Relaxed structures: amorphous SiO2/HfO2 with an oxide layer of 50% Ag and 50% Nd

Each slab has the added oxide between SiO2 below and HfO2 above. Learned potentials melted, quenched and relaxed it. DFT then relaxed only its middle, for up to 12 steps.

A slab (Ag4Hf24Nd4O104Si24), relaxed in r2SCAN:
160
Lattice="10.5 0 0 0 10.5 0 0 0 29" pbc="T T F"
O 0.125 0.099 5.243
O 0.422 7.996 5.3
O 2.744 9.601 5.45
O 8.546 9.056 5.546
O 8.246 1.367 5.667
Si 1.164 9.407 5.708
O 8.871 6.288 5.81
Si 9.131 0.048 5.949
O 7.656 3.997 5.851
Si 9.46 7.758 6.03
O 4.395 0.877 6.399
O 6.388 6.367 6.387
O 4.925 8.612 6.465
Si 7.702 5.45 6.586
Si 3.871 9.848 6.635
Si 7.792 2.586 6.657
O 3.899 6.18 7.107
Si 5.206 7.167 7.147
O 3.931 3.467 7.211
O 6.352 2.299 7.31
O 1.158 9.436 7.32
Si 4.771 2.083 7.443
O 9.299 10.493 7.579
O 9.624 7.905 7.666
O 8.867 2.793 7.868
Si 3.706 4.853 8.043
Si 10.282 9.322 8.127
O 7.91 5.144 8.191
O 3.472 9.816 8.222
O 2.251 5.004 8.742
O 5.641 7.363 8.713
O 4.45 1.598 8.956
Si 8.786 3.986 8.979
O 4.804 4.755 9.192
O 10.329 4.282 9.352
O 0.009 9.601 9.696
O 2.015 2.644 9.791
Si 1.387 4.165 9.823
Si 3.381 9.445 9.778
O 2.218 8.275 9.991
Si 3.379 1.831 10.169
O 7.953 3.675 10.342
Si 5.816 7.722 10.258
O 2.946 0.306 10.547
O 4.81 9.009 10.454
O 7.429 8.001 10.552
Si 0.819 8.669 10.748
Nd 5.776 4.334 11.056
O 10.077 7.688 11.228
O 4.168 2.569 11.366
O 1.431 4.706 11.352
O 5.404 6.62 11.364
Si 8.534 7.912 11.729
Ag 8.768 2.593 12.02
O 1.424 9.329 12.069
Ag 5.579 1.635 12.625
O 8.324 6.567 12.702
O 8.291 9.238 12.652
Ag 5.197 7.914 13.143
O 5.547 4.091 13.401
Nd 0.778 4.775 13.401
O 7.474 1.208 13.495
Si 1.566 9.247 13.659
Si 7.543 10.134 13.802
O 10.118 2.577 13.879
O 1.222 0.321 13.954
O 0.775 7.861 14.023
Si 8.115 6.422 14.296
O 6.111 9.563 14.316
O 2.018 2.936 14.451
Si 0.877 1.764 14.556
O 2.899 8.986 14.617
O 6.606 6.069 14.733
Si 5.912 4.562 14.854
O 9.082 5.26 14.944
O 2.398 5.586 14.877
O 8.502 7.74 15.068
O 8.629 10.216 15.074
O 6.842 3.536 15.721
Hf 1.762 7.296 15.732
Nd 8.628 2.079 15.845
Hf 2.968 3.892 16.011
O 4.773 4.811 15.984
Si 8.946 8.929 16.035
Nd 4.453 10.321 15.993
O 0.474 1.457 16.092
O 4.126 2.179 16.142
O 0.051 8.932 16.281
O 0.374 6.167 16.474
Si 9.455 5.462 16.621
O 6.657 1.099 16.8
Ag 6.315 6.939 17.16
O 9.219 3.999 17.27
O 7.978 8.972 17.326
Hf 5.617 2.876 17.363
O 1.629 4.045 17.392
O 2.867 7.729 17.356
O 2.726 0.186 17.486
O 8.58 6.406 17.616
Hf 0.721 10.425 17.554
O 9.181 0.815 17.893
O 5.211 9.206 18.058
O 4.065 3.983 18.288
Hf 6.836 10.321 18.409
O 6.596 4.187 18.686
O 5.171 1.364 18.812
O 0.119 8.93 18.87
Hf 3.682 7.912 19.121
O 1.06 0.952 19.221
O 5.269 6.716 19.196
Hf 3.221 0.989 19.349
Hf 1.524 4.444 19.281
Hf 8.67 4.473 19.324
O 10.448 5.884 19.433
Hf 9.342 7.587 19.388
O 10.409 3.273 19.579
Hf 9.676 1.406 19.709
Hf 4.983 4.891 19.724
O 2.825 6.054 19.895
O 8.032 2.611 20.018
O 2.614 2.813 20.049
O 2.97 9.614 19.998
O 7.938 9.771 19.97
O 7.879 6.185 20.089
O 3.959 0.943 21.627
O 9.211 0.944 21.638
O 3.959 4.45 21.631
O 9.211 4.446 21.639
O 3.959 7.942 21.628
O 9.212 7.941 21.638
O 1.432 0.943 21.824
O 6.684 0.944 21.828
O 1.43 4.446 21.819
O 6.685 4.445 21.829
O 1.429 7.94 21.825
O 6.683 7.944 21.831
Hf 2.549 2.695 22.106
Hf 7.801 2.694 22.119
Hf 2.55 6.194 22.111
Hf 7.801 6.196 22.122
Hf 2.547 9.692 22.108
Hf 7.799 9.694 22.12
Hf 5.21 0.943 23.213
Hf 10.467 0.942 23.219
Hf 5.213 4.444 23.216
Hf 10.467 4.443 23.22
Hf 5.209 7.943 23.217
Hf 10.465 7.941 23.223
O 1.114 2.696 23.636
O 3.917 2.695 23.581
O 6.358 2.694 23.64
O 9.171 2.694 23.593
O 1.113 6.189 23.643
O 3.915 6.202 23.59
O 6.357 6.192 23.644
O 9.169 6.199 23.599
O 1.115 9.691 23.642
O 3.916 9.695 23.581
O 6.358 9.694 23.644
O 9.172 9.695 23.592

A slab (Ag4Hf24Nd4O104Si24), relaxed in r2SCAN:
160
Lattice="10.5 0 0 0 10.5 0 0 0 29" pbc="T T F"
O 7.008 1.477 5.304
O 7.602 4.289 5.337
O 7.91 9.407 5.39
O 3.692 1.853 5.505
O 3.615 4.779 5.605
O 8.846 6.849 5.563
O 2.352 7.379 5.68
O 5.194 10.15 5.708
O 0.074 8.82 5.913
Si 6.789 10.482 5.949
O 2.514 9.981 6.007
Si 7.038 2.917 6.074
Si 9.007 8.393 6.116
Si 7.943 5.652 6.21
Si 3.836 0.393 6.258
Si 3.943 3.288 6.259
Si 2.973 6.073 6.428
Si 1.629 8.667 6.401
O 6.534 6.389 6.522
O 5.534 3.272 6.615
O 8.116 2.613 7.24
O 1.665 5.462 7.179
O 4.109 6.675 7.434
O 2.869 3.189 7.489
O 8.678 5.124 7.574
O 6.96 10.434 7.57
O 8.649 8.45 7.714
O 0.127 3.354 7.793
O 3.984 0.674 7.864
Si 5.672 6.67 7.853
Si 1.584 4.051 7.957
O 1.655 8.47 8.027
Si 9.042 3.619 8.088
O 6.181 8.06 8.549
Si 7.398 9.168 8.49
O 5.913 5.393 8.821
Si 3.908 0.491 9.465
O 1.672 4.382 9.569
Si 1.642 8.809 9.58
O 8.751 3.452 9.661
O 2.812 9.864 9.839
O 8.018 9.632 9.927
O 0.158 9.252 9.996
O 5.321 0.005 10.175
O 9.731 1.134 10.151
O 3.44 1.818 10.263
Si 5.975 5.244 10.422
O 10.032 5.757 10.469
O 1.972 7.522 10.5
Si 9.441 10.108 10.572
Si 9.36 2.529 10.834
Si 0.777 4.785 10.833
O 7.375 5.972 10.762
O 5.928 3.771 10.964
O 4.791 6.211 11.022
O 0.115 3.421 11.514
Si 8.773 6.083 11.47
Si 5.43 10.17 11.786
Si 3.01 1.665 11.857
O 8.861 7.634 11.865
O 1.543 1.12 12.035
O 1.588 5.519 12.05
O 5.415 8.591 12.04
O 8.454 2.345 12.131
Si 1.884 7.133 12.059
O 9.489 9.985 12.241
O 4.165 0.525 12.428
Si 4.811 7.116 12.35
O 6.636 0.335 12.648
O 3.527 2.967 12.674
Nd 5.909 2.627 12.814
O 8.926 5.231 12.818
O 3.26 7.432 12.826
O 0.765 7.971 12.886
Si 9.729 8.477 12.89
Hf 9.443 3.514 13.636
O 5.47 6.393 13.604
Ag 1.567 0.443 14.018
Ag 3.007 4.467 14.085
O 7.679 3.071 14.395
O 9.136 8.583 14.376
Nd 8.222 0.281 14.476
O 10.034 1.744 14.703
Ag 4.928 10.324 15.044
O 5.221 2.339 15.215
O 10.332 4.364 15.254
O 6.487 8.891 15.487
Nd 4.845 7.136 15.632
O 2.736 5.934 15.658
O 2.797 0.432 15.766
O 6.905 6.22 16.163
Hf 8.158 7.923 16.231
Nd 6.873 3.892 16.329
Hf 3.686 2.273 16.436
O 2.004 3.254 16.387
Hf 0.07 2.532 16.51
Hf 1.05 5.535 16.614
O 8.716 9.98 16.69
O 10.218 7.104 16.759
O 8.657 2.517 17.295
O 3.451 8.409 17.343
O 4.716 3.764 17.452
Hf 2.252 10.121 17.549
O 0.527 0.803 17.562
O 0.051 4.161 17.843
O 3.741 0.899 18.03
O 8.211 7.662 18.171
Hf 8.955 0.444 18.489
O 1.591 6.337 18.456
O 6.932 0.507 18.598
O 7.101 4.351 18.707
Hf 10.142 7.546 18.833
O 1.449 8.86 18.956
Hf 9.047 3.952 19.137
Hf 3.007 7.549 19.151
Hf 5.251 4.213 19.288
Hf 5.22 0.486 19.387
Ag 6.592 7.864 19.53
O 9.506 9.392 19.626
O 4.37 5.966 19.654
O 9.454 2.141 19.757
O 4.792 2.376 19.843
O 9.601 5.837 19.766
O 4.418 9.185 19.759
O 2.908 0.572 21.41
O 8.158 0.555 21.41
O 2.909 4.066 21.404
O 8.158 4.056 21.404
O 2.908 7.574 21.407
O 8.158 7.558 21.408
O 0.188 0.565 21.606
O 5.438 0.563 21.603
O 0.188 4.063 21.606
O 5.437 4.063 21.6
O 0.186 7.568 21.607
O 5.437 7.566 21.602
Hf 4.322 2.314 21.889
Hf 9.573 2.312 21.891
Hf 4.326 5.815 21.885
Hf 9.575 5.812 21.891
Hf 4.321 9.315 21.892
Hf 9.572 9.315 21.894
Hf 1.658 0.568 22.997
Hf 6.907 0.558 22.994
Hf 1.663 4.065 22.992
Hf 6.91 4.058 22.99
Hf 1.66 7.568 22.994
Hf 6.909 7.559 22.993
O 0.513 2.317 23.422
O 2.956 2.321 23.366
O 5.761 2.311 23.417
O 8.203 2.307 23.363
O 0.518 5.817 23.417
O 2.959 5.818 23.358
O 5.765 5.812 23.414
O 8.207 5.802 23.363
O 0.511 9.32 23.423
O 2.954 9.319 23.367
O 5.76 9.311 23.421
O 8.203 9.303 23.368

A slab (Ag4Hf24Nd4O104Si24), relaxed in r2SCAN:
160
Lattice="10.5 0 0 0 10.5 0 0 0 29" pbc="T T F"
O 0.666 5.363 5.176
O 9.705 2.914 5.257
O 2.442 7.147 5.545
O 4.953 0.424 5.616
O 10.183 0.298 5.684
O 7.594 1.298 5.696
O 0.193 8.203 5.782
O 2.316 9.972 5.782
Si 9.18 1.547 6.034
Si 10.303 4.247 5.991
O 4.221 5.457 6.024
Si 0.956 6.766 5.999
O 5.508 2.968 6.151
O 4.506 8.368 6.244
Si 0.749 9.684 6.248
Si 6.073 1.426 6.298
O 6.653 5.391 6.289
Si 3.874 9.891 6.319
O 9.153 5.271 6.45
Si 3.725 6.947 6.481
Si 5.353 4.503 6.668
O 0.578 3.699 7.312
Si 7.882 5.614 7.294
O 9.308 1.839 7.633
O 0.909 6.389 7.598
O 6.154 0.969 7.864
O 7.91 7.113 7.945
O 0.769 9.697 7.881
O 3.804 10.355 7.883
O 3.369 6.848 8.077
O 5.13 4.514 8.289
Si 10.492 2.656 8.408
O 7.689 4.542 8.516
Si 4.909 0.551 8.833
O 1.204 1.643 8.786
Si 2.011 6.292 8.784
Si 0.932 0.06 9.242
Si 6.332 4.694 9.388
O 2.247 4.929 9.589
Si 7.762 7.258 9.58
O 4.527 1.841 9.741
O 9.954 3.471 9.654
O 1.36 7.431 9.789
O 10.145 9.738 9.917
O 5.11 9.973 9.995
O 6.686 6.122 10.077
O 7.103 8.583 10.129
O 9.269 7.237 10.23
Si 0.065 8.202 10.383
O 1.948 10.37 10.52
O 6.068 3.706 10.626
Si 5.742 8.887 10.982
Si 4.868 2.625 11.133
Si 9.907 3.771 11.239
Si 2.386 4.577 11.19
O 4.699 7.638 11.168
O 3.484 3.429 11.423
O 8.874 4.911 11.649
O 0.934 4.092 11.706
O 9.248 2.408 11.871
O 0.534 8.539 11.929
O 2.827 5.932 11.96
Si 1.4 9.954 12.024
Si 4.243 6.651 12.38
O 6.16 9.373 12.438
O 5.569 2.075 12.474
O 0.461 0.579 12.686
O 5.274 5.516 12.808
Ag 9.187 6.928 12.831
Nd 7.095 4.247 12.888
O 2.678 9.705 12.946
Si 9.792 1.618 13.201
O 3.947 7.545 13.722
O 8.543 0.791 13.828
O 10.325 2.787 14.135
Nd 6.32 0.052 14.198
Si 3.267 8.933 14.242
O 7.641 5.941 14.297
Ag 9.415 9.443 14.411
O 9.89 7.529 15.022
O 4.246 9.934 15.039
Ag 5.033 5.688 15.333
O 2.196 8.517 15.37
Ag 0.675 2.509 15.923
Hf 8.125 6.962 15.906
O 7.065 8.899 15.887
O 3 4.904 16.044
Nd 1.216 6.521 15.982
O 9.652 5.629 16.845
O 6.815 5.662 16.84
Nd 3.238 9.642 17.303
O 5.241 0.373 17.551
O 1.174 0.325 17.697
O 8.495 0.306 17.781
O 1.351 2.98 17.849
O 4.943 2.994 17.761
Hf 3.175 4.124 17.829
O 1.098 8.127 17.794
O 5.081 8.219 17.831
O 8.544 8.119 17.852
Hf 6.717 9.554 17.887
O 8.353 3.339 18.069
Hf 6.458 4.327 18.246
Hf 10.132 9.678 18.242
Hf 10.209 4.309 18.262
O 1.645 5.482 18.297
O 4.511 5.386 18.636
Hf 4.96 1.563 19.313
O 3.217 0.49 19.364
Hf 1.48 1.584 19.418
Hf 8.382 1.691 19.412
Hf 5.037 7.103 19.442
Hf 8.4 7.019 19.523
Hf 1.279 7.055 19.461
O 6.71 0.504 19.576
O 6.837 5.794 19.578
O 9.992 5.783 19.61
O 10.15 0.513 19.745
O 3.105 3.027 19.819
O 3.139 7.886 19.821
O 6.587 3.008 19.908
O 10.194 3.023 19.907
O 6.733 8.356 19.851
O 10.151 8.352 19.923
O 1.405 1.873 21.569
O 4.908 1.87 21.564
O 8.407 1.874 21.563
O 1.414 7.123 21.55
O 4.908 7.122 21.561
O 8.408 7.124 21.554
O 1.412 9.653 21.747
O 1.414 4.398 21.753
O 4.911 4.398 21.754
O 8.411 4.401 21.752
O 4.913 9.649 21.76
O 8.41 9.652 21.755
Hf 3.162 3.283 22.047
Hf 6.661 3.284 22.043
Hf 10.16 3.286 22.048
Hf 3.16 8.535 22.039
Hf 6.662 8.536 22.045
Hf 10.161 8.539 22.033
Hf 1.41 0.618 23.149
Hf 4.912 0.621 23.149
Hf 8.411 0.623 23.147
Hf 1.414 5.875 23.137
Hf 4.912 5.869 23.144
Hf 8.412 5.874 23.14
O 3.16 1.915 23.523
O 6.659 1.915 23.518
O 10.154 1.919 23.525
O 3.155 7.167 23.514
O 6.664 7.164 23.517
O 10.162 7.169 23.504
O 3.163 4.724 23.569
O 6.662 4.723 23.567
O 10.163 4.729 23.567
O 3.157 9.972 23.568
O 6.664 9.973 23.575
O 10.163 9.975 23.565

A slab (Ag4Hf24Nd4O104Si24), relaxed in r2SCAN:
160
Lattice="10.5 0 0 0 10.5 0 0 0 29" pbc="T T F"
O 9.567 7.525 5.118
O 6.724 8.22 5.096
O 1.742 6.793 5.574
O 4.538 7.1 5.617
Si 8.147 7.855 5.886
Si 5.357 8.448 6.035
Si 0.199 6.823 6.096
O 7.968 3.675 6.266
O 10.166 5.298 6.346
Si 3.17 6.574 6.346
O 4.016 9.436 6.377
O 5.403 3.307 6.546
O 6.979 1.038 6.559
O 3.407 5.007 6.597
O 7.877 6.436 6.73
O 8.493 9.266 6.668
Si 6.842 2.643 6.894
Si 8.683 5.002 6.952
O 6.141 8.973 7.392
Si 7.304 10.127 7.379
Si 4.506 4.257 7.513
O 0.11 7.643 7.498
O 3.148 7.397 7.75
Si 3.329 9.028 7.825
O 1.824 9.548 8.075
O 5.345 5.358 8.426
O 6.963 2.756 8.504
O 3.683 3.305 8.524
O 8.854 4.557 8.525
Si 0.592 8.653 8.662
O 7.638 0.006 8.906
O 4.172 9.455 9.141
O 10.077 9.801 9.145
O 9.391 1.949 9.152
Si 8.336 3.186 9.26
Si 9.024 0.426 9.655
O 0.878 7.676 9.918
Si 5.413 5.82 9.973
Si 3.552 3.613 10.113
O 2.202 4.5 10.277
O 6.971 6.1 10.343
O 4.521 7.118 10.329
Si 4.373 8.722 10.569
O 7.945 3.296 10.82
O 4.772 4.536 10.758
O 3.479 2.278 10.989
O 10.286 4.154 11.22
O 8.842 0.507 11.255
O 5.722 9.211 11.316
O 9.201 7.177 11.443
Si 0.325 7.422 11.409
O 3.095 9.022 11.522
Si 1.284 4.589 11.599
Si 7.778 6.421 11.711
Si 8.929 3.761 12.024
O 1.149 6.161 12.043
O 0.6 8.803 12.249
O 1.94 0.801 12.36
Si 2.874 2.149 12.513
Si 1.992 9.684 12.507
O 8.139 5.098 12.558
O 1.956 3.556 12.694
O 6.666 7.125 12.682
Si 6.354 8.749 12.746
Si 8.338 0.337 12.807
O 7.907 9.22 12.863
O 9.264 2.902 13.289
O 7.055 1.09 13.37
O 4.053 2.188 13.605
O 9.587 0.223 13.854
O 5.43 9.146 13.976
O 2.287 9.383 14.045
Nd 4.96 4.247 14.417
Ag 4.053 7.659 14.729
O 0.209 6.58 14.843
Nd 9.551 8.587 14.777
Ag 8.89 5.469 14.992
O 3.281 5.664 15.036
Nd 9.844 2.032 15.245
Nd 5.713 0.731 15.266
O 1.475 1.22 15.377
O 6.905 4.906 15.541
Si 2.089 10.258 15.475
Ag 6.653 7.08 15.849
O 7.54 9.109 15.932
O 3.65 10.224 15.942
Hf 1.552 5.733 15.981
O 7.591 2.293 16.137
O 0.831 9.301 16.058
O 0.456 4.002 16.226
O 4.754 3.113 16.289
Hf 7.348 3.805 17.351
Ag 4.154 8.727 17.444
O 1.619 7.099 17.459
O 6.001 0.031 17.699
O 9.253 7.887 17.748
O 9.059 5.172 17.844
O 5.703 5.267 17.831
O 9.415 10.445 17.826
O 2.311 4.691 17.926
Hf 7.682 9.325 17.904
Hf 4.235 3.81 18.079
Hf 0.531 8.894 18.122
O 2.189 9.991 18.09
Hf 0.184 3.874 18.235
O 8.952 2.745 18.387
O 6.126 2.862 18.714
O 3.751 2.08 18.919
O 0.79 2.163 19.102
O 3.957 7.4 19.125
O 7.19 7.755 19.156
Hf 2.239 6.331 19.342
Hf 9.08 6.513 19.346
Hf 5.615 1.032 19.373
Hf 9.435 1.124 19.446
Hf 2.316 0.803 19.469
Hf 5.702 6.387 19.482
O 0.531 7.54 19.663
O 7.564 0.133 19.797
O 0.418 5.048 19.847
O 4.016 4.983 19.922
O 0.43 10.257 19.945
O 7.487 5.281 19.968
O 4.079 10.331 20.006
O 2.242 1.03 21.57
O 5.753 1.031 21.567
O 9.247 1.037 21.567
O 2.25 6.28 21.562
O 5.745 6.282 21.565
O 9.246 6.285 21.562
O 2.248 3.75 21.758
O 5.746 3.752 21.755
O 9.246 3.757 21.762
O 2.245 9.002 21.759
O 5.746 9.004 21.764
O 9.245 9.008 21.758
Hf 0.498 4.869 22.045
Hf 3.997 4.868 22.045
Hf 7.495 4.871 22.045
Hf 0.495 10.122 22.051
Hf 3.995 10.117 22.05
Hf 7.496 10.123 22.052
Hf 5.747 2.285 23.149
Hf 2.245 7.53 23.148
Hf 9.245 7.535 23.147
Hf 2.246 2.283 23.153
Hf 9.246 2.284 23.154
Hf 5.745 7.532 23.151
O 0.493 0.989 23.528
O 3.998 0.988 23.52
O 7.5 0.99 23.527
O 0.498 6.238 23.516
O 3.996 6.236 23.52
O 7.495 6.239 23.519
O 0.497 3.432 23.577
O 3.997 3.43 23.575
O 7.494 3.433 23.574
O 0.494 8.68 23.575
O 3.993 8.678 23.578
O 7.496 8.681 23.577

A slab (Ag4Hf24Nd4O104Si24), relaxed in r2SCAN:
160
Lattice="10.5 0 0 0 10.5 0 0 0 29" pbc="T T F"
O 8.241 4.316 5.257
O 5.349 4.508 5.39
O 0.232 5.026 5.377
O 10.277 2.437 5.779
O 2.716 5.594 5.79
O 0.695 7.567 5.847
Si 9.689 3.949 5.963
O 0.072 10.287 6.025
Si 6.854 4.629 6.072
O 8.18 1.117 6.219
Si 1.188 6.043 6.194
O 2.595 9.152 6.206
Si 3.985 4.705 6.316
O 5.634 1.477 6.439
Si 0.996 9.025 6.514
Si 9.772 1.103 6.577
O 3.477 3.138 6.554
O 6.851 6.189 6.582
O 5.046 8.304 7.018
Si 7.044 1.832 7.134
O 6.988 3.467 7.223
Si 4.295 1.884 7.251
Si 3.743 9.258 7.355
Si 5.669 6.847 7.521
O 3.729 0.395 7.569
O 9.613 4.097 7.59
O 4.532 5.652 7.566
O 0.929 5.877 7.805
O 0.747 9.041 8.124
O 9.845 1.242 8.229
O 7.288 1.22 8.63
O 4.702 2.615 8.636
Si 10.188 5.199 8.628
O 3.22 8.6 8.748
O 8.946 6.193 8.913
O 6.398 7.083 8.946
Si 8.776 1.508 9.403
Si 1.713 8.862 9.484
Ag 6.431 9.761 9.533
O 0.331 4.413 9.824
Si 7.591 6.378 9.793
O 8.6 2.98 9.987
Si 4.092 2.541 10.143
O 2.768 3.457 10.148
O 7.013 4.952 10.316
O 1.387 10.267 10.294
O 1.498 7.618 10.536
O 9.36 0.609 10.608
O 3.926 0.991 10.564
Si 1.384 3.852 10.886
Si 8.007 3.945 11.13
O 8.036 7.269 11.058
O 5.144 9.149 11.108
Si 0.42 0.728 11.221
O 5.103 3.2 11.209
O 0.821 2.347 11.332
Si 4.558 -0.001 11.75
O 9.097 4.911 11.806
O 1.599 5.168 11.857
Si 1.344 6.833 12.032
O 5.844 0.898 12.327
O 7.394 3.039 12.323
Si 8.799 6.462 12.294
Ag 4.951 7.36 12.275
Si 5.868 2.497 12.447
O 10.274 7.072 12.479
O 0.31 0.167 12.717
O 3.49 10.266 12.88
O 2.225 7.467 13.212
O 7.731 6.41 13.464
O 4.557 5.709 13.574
Ag 9.028 0.579 13.809
O 5.232 2.997 13.837
Nd 1.871 10.034 14.325
Si 4.723 4.413 14.462
O 3.199 4.149 15.085
Ag 8.136 2.894 15.328
Hf 7.35 6.356 15.416
Nd 3.239 6.832 15.399
O 8.303 8.183 15.448
O 7.663 0.445 15.45
O 3.669 0.93 15.596
O 0.901 1.361 15.64
O 5.766 4.764 15.674
O 8.732 4.974 15.786
O 5.475 7.569 15.792
O 1.546 8.478 15.943
Hf 2.639 2.428 16.026
Si 8.086 9.562 16.184
Nd 5.529 0.927 17.16
O 9.403 9.783 17.227
O 1.704 6.288 17.287
O 4.089 3.007 17.444
Nd 0.014 4.635 17.427
O 6.946 9.46 17.362
O 9.341 2.576 17.531
O 6.738 2.862 17.502
Hf 0.106 1.028 17.579
O 4.277 6.184 17.649
O 6.916 6.238 17.555
O 4.26 9.459 17.596
O 9.582 6.684 17.684
Hf 0.581 8.062 17.679
O 1.61 2.395 17.848
Hf 5.551 7.878 17.839
Hf 5.67 4.527 17.857
O 1.38 10.104 18.216
Hf 8.064 2.721 19.114
Hf 2.871 6.185 19.116
O 7.044 0.914 19.201
Hf 3.029 2.941 19.221
Hf 8.252 6.329 19.178
Hf 3.073 9.615 19.173
Hf 8.182 9.72 19.219
O 1.793 4.524 19.285
O 1.817 7.903 19.267
O 7.013 4.535 19.379
O 7.014 8.02 19.389
O 9.646 0.934 19.53
O 3.921 1.017 19.486
O 9.491 4.543 19.518
O 4.369 4.47 19.59
O 4.322 7.928 19.628
O 9.591 8.181 19.629
O 3.156 2.764 21.267
O 8.405 2.758 21.268
O 3.155 6.259 21.267
O 8.405 6.261 21.267
O 3.154 9.758 21.266
O 8.404 9.76 21.268
O 0.435 2.759 21.463
O 5.684 2.759 21.465
O 0.433 6.255 21.464
O 5.684 6.261 21.463
O 0.431 9.758 21.464
O 5.685 9.76 21.464
Hf 4.572 1.009 21.748
Hf 4.57 8.01 21.749
Hf 9.819 8.006 21.75
Hf 9.82 1.009 21.75
Hf 4.57 4.51 21.75
Hf 9.82 4.506 21.751
Hf 1.908 2.758 22.854
Hf 7.157 2.759 22.854
Hf 1.907 6.256 22.854
Hf 7.156 6.259 22.853
Hf 1.906 9.757 22.851
Hf 7.158 9.759 22.855
O 3.204 1.01 23.219
O 8.455 1.012 23.225
O 3.204 4.512 23.226
O 8.451 4.51 23.222
O 3.205 8.009 23.224
O 8.455 8.009 23.226
O 0.763 1.009 23.277
O 6.012 1.008 23.279
O 0.761 4.507 23.28
O 6.01 4.511 23.278
O 0.763 8.007 23.274
O 6.013 8.011 23.277

A slab (Ag4Hf24Nd4O104Si24), relaxed in r2SCAN:
160
Lattice="10.5 0 0 0 10.5 0 0 0 29" pbc="T T F"
O 6.974 1.133 5.176
O 1.548 0.157 5.4
O 4.211 0.313 5.357
O 9.504 0.503 5.366
O 8.792 3.213 5.366
Si 8.408 1.641 5.765
O 10.424 8.464 5.894
Si 5.689 0.572 6.027
O 9.564 5.928 6.014
Si 2.854 0.858 6.072
O 3.076 2.492 6.147
Si 0.152 10.073 6.059
Si 8.686 4.574 6.311
O 7.142 5.053 6.293
O 6.045 9.573 6.521
Si 9.586 7.378 6.791
O 4.683 4.481 6.909
O 8.088 7.968 6.89
O 5.433 1.809 7.063
Si 4.251 2.934 7.209
O 8.391 1.663 7.399
Si 5.97 5.375 7.356
O 5.741 6.997 7.435
Si 6.633 8.383 7.434
O 2.651 0.529 7.682
O 0.504 2.255 7.737
O 0.215 10.229 7.695
O 9.149 4.119 7.805
Si 9.465 2.589 8.201
Si 1.196 0.878 8.316
O 10.138 7.206 8.324
O 3.826 2.789 8.748
O 6.43 4.784 8.792
O 6.766 9.087 8.876
O 9.217 2.323 9.777
Si 0.226 7.169 9.783
O 1.312 0.602 9.902
O 1.314 8.372 9.923
O 0.79 5.703 10.037
O 7.015 0.909 10.152
Si 3.714 3.239 10.289
Si 6.632 9.849 10.295
Si 6.287 4.774 10.416
O 2.214 3.7 10.587
O 4.676 4.511 10.597
Si 7.935 2.101 10.761
O 9.529 7.439 10.839
Si 1.304 9.744 10.801
O 7.115 3.473 10.918
Ag 4.181 6.928 10.87
O 5.132 9.652 10.876
O 4.187 2.076 11.298
Si 1.465 4.945 11.307
O 6.588 6.088 11.265
O 7.674 9.202 11.392
O 10.395 9.772 11.636
O 2.605 9.644 11.727
Si 9.18 8.702 11.773
O 2.42 6.056 12.009
O 8.449 1.65 12.225
Si 4.157 9.566 12.216
O 0.428 4.405 12.416
Si 3.857 1.887 12.893
O 4.553 8.197 12.956
O 2.317 2.258 13.103
O 4.322 0.348 13.185
O 9.035 8.146 13.286
Nd 6.591 7.214 13.359
Ag 0.327 6.539 13.663
Si 8.429 1.728 13.839
O 4.755 2.823 13.866
Ag 3.192 5.771 13.916
Hf 0.821 3.14 14.056
O 9.237 3.064 14.33
O 9.352 0.501 14.418
O 6.979 1.666 14.487
O 6.938 8.971 14.741
Si 5.658 2.37 15.174
Hf 8.762 9.166 15.179
O 0.816 4.697 15.277
O 6.918 6.155 15.416
O 1.119 1.902 15.558
O 9.734 7.377 15.797
O 6.136 3.702 15.942
O 3.605 5.234 15.88
O 4.863 1.27 16.064
Nd 8.873 4.738 16.134
Ag 5.151 9.389 16.054
O 0.376 9.543 16.328
Hf 10.225 1.029 16.548
Hf 5.441 5.589 16.64
O 8.358 10.44 16.754
Si 0.339 7.99 16.886
Hf 1.929 5.047 17.018
O 1.805 7.27 17.015
O 9.455 2.821 17.338
O 4.775 7.466 17.329
O 10.443 5.487 17.628
O 2.44 3.22 17.845
Nd 4.251 1.058 18.219
O 6.493 2.112 18.298
O 10.101 8.051 18.337
O 6.145 5.048 18.398
Hf 7.822 0.601 18.584
O 10.112 0.838 18.581
O 6.042 9.961 18.596
O 3.082 5.565 18.732
Hf 3.342 7.655 18.739
O 2.755 9.589 18.765
Hf 10.055 2.945 19.397
O 8.649 4.504 19.438
Hf 10.043 6.21 19.487
Hf 6.712 3.58 19.576
Hf 2.716 3.8 19.741
Hf 6.721 8.416 19.74
O 0.812 4.571 19.833
Nd 0.568 9.668 19.838
O 8.245 9.731 19.907
O 4.601 2.704 19.976
O 8.292 2.076 20.116
O 8.222 7.097 20.109
O 1.256 7.313 20.121
O 4.858 7.556 20.11
O 1.369 2.096 20.152
O 3.021 3.389 21.772
O 6.533 3.387 21.775
O 10.029 3.388 21.775
O 3.025 8.636 21.767
O 6.533 8.636 21.769
O 10.028 8.637 21.768
O 3.023 0.86 21.967
O 6.529 0.859 21.964
O 10.026 0.86 21.969
O 3.027 6.108 21.967
O 6.525 6.107 21.963
O 10.025 6.108 21.968
Hf 1.275 7.223 22.249
Hf 8.276 7.225 22.25
Hf 1.275 1.976 22.258
Hf 4.776 1.973 22.251
Hf 8.278 1.977 22.256
Hf 4.777 7.223 22.252
Hf 3.025 4.637 23.359
Hf 6.526 4.639 23.358
Hf 10.025 4.638 23.361
Hf 3.025 9.884 23.354
Hf 6.528 9.888 23.354
Hf 10.026 9.885 23.355
O 1.278 3.341 23.735
O 4.773 3.342 23.723
O 8.281 3.342 23.733
O 1.278 8.588 23.724
O 4.777 8.591 23.722
O 8.279 8.591 23.725
O 1.275 0.531 23.784
O 4.777 0.532 23.776
O 8.275 0.534 23.783
O 1.274 5.784 23.782
O 4.777 5.785 23.785
O 8.272 5.786 23.781
